Relaxed structures: Fm-3m LaS(100) on Fm-3m Yb(100)

4 cells of LaS(100) on 5 of Yb(100), with [01-1] along [01-3]; the film is strained by +2.0% and +2.0% in the plane and −0.6% along its normal. The learned potential PET-MAD placed the film on the substrate, for up to three pairs of terminations. DFT then relaxed up to 6 Å on each side of the interface, with the rest of the substrate held and the rest of the film rigid, and the same atoms of each slab alone.

The interface (16 La, 16 S and 25 Yb atoms), relaxed in r2SCAN+rVV10:
57
Lattice="3.7827 7.5654 0 -7.5654 3.7827 0 0 0 38.4" pbc="T T F"
Yb -3.783 3.774 7.486
Yb 0 3.774 7.486
Yb -3.783 7.557 7.486
Yb 0 7.557 7.486
Yb -3.783 11.34 7.486
Yb -1.894 1.887 10.296
Yb -5.676 5.67 10.296
Yb -1.894 5.67 10.296
Yb 1.889 5.67 10.296
Yb -1.894 9.453 10.296
Yb 0 0 13.151
Yb -3.783 3.783 13.151
Yb 0 3.783 13.151
Yb -3.783 7.565 13.151
Yb 0 7.565 13.151
Yb -1.859 2.022 15.669
Yb -1.924 5.549 15.672
Yb 2.02 5.646 15.67
Yb -2.018 9.494 15.671
Yb -5.673 5.679 15.838
Yb 0.001 7.57 17.59
Yb -0.369 0.376 18.419
Yb -4.145 3.42 18.419
Yb 0.367 4.161 18.419
Yb -3.41 7.213 18.419
S -0.911 0.932 21.135
S -4.692 2.886 21.137
S 0.915 4.715 21.135
S -2.865 6.673 21.137
La 0.004 7.584 21.139
La -1.889 3.803 21.222
La -5.67 5.692 21.236
La -3.78 9.476 21.222
S 0.004 7.587 24.031
La -0.942 0.964 24.072
La -4.722 2.859 24.073
S -1.888 3.804 24.069
La 0.946 4.749 24.072
S -5.67 5.696 24.082
La -2.834 6.645 24.073
S -3.779 9.479 24.069
S -0.943 0.967 26.973
S -4.726 2.858 26.973
La -1.887 3.805 26.984
S 0.948 4.75 26.973
La -5.67 5.697 26.984
S -2.834 6.641 26.973
La 0.004 7.588 26.984
La -3.779 9.479 26.984
La -0.943 0.968 29.755
La -4.726 2.859 29.755
La 0.948 4.75 29.755
La -2.835 6.642 29.755
S -1.887 3.803 29.997
S -5.67 5.694 29.997
S 0.004 7.585 29.997
S -3.779 9.477 29.997

The strained slab of Fm-3m LaS(100) alone (16 La and 16 S atoms), relaxed in r2SCAN+rVV10:
32
Lattice="3.7827 7.5654 0 -7.5654 3.7827 0 0 0 22.4" pbc="T T F"
S -0.937 0.991 6.731
S -4.72 2.882 6.731
S 0.954 4.773 6.731
S -2.828 6.664 6.731
La -1.884 3.829 6.971
La -5.667 5.721 6.971
La 0.007 7.612 6.971
La -3.775 9.504 6.971
La -0.937 0.993 9.748
La -4.72 2.884 9.748
La 0.954 4.775 9.748
La -2.829 6.667 9.748
S -1.884 3.829 9.753
S -5.667 5.72 9.753
S 0.007 7.611 9.753
S -3.776 9.502 9.753
S -0.939 0.988 12.646
S -4.721 2.88 12.646
S 0.953 4.771 12.646
S -2.83 6.662 12.646
La -1.883 3.826 12.657
La -5.666 5.718 12.657
La 0.008 7.609 12.657
La -3.774 9.501 12.657
La -0.939 0.989 15.428
La -4.722 2.88 15.428
La 0.952 4.771 15.428
La -2.83 6.663 15.428
S -1.883 3.824 15.669
S -5.666 5.715 15.669
S 0.008 7.607 15.669
S -3.774 9.498 15.669
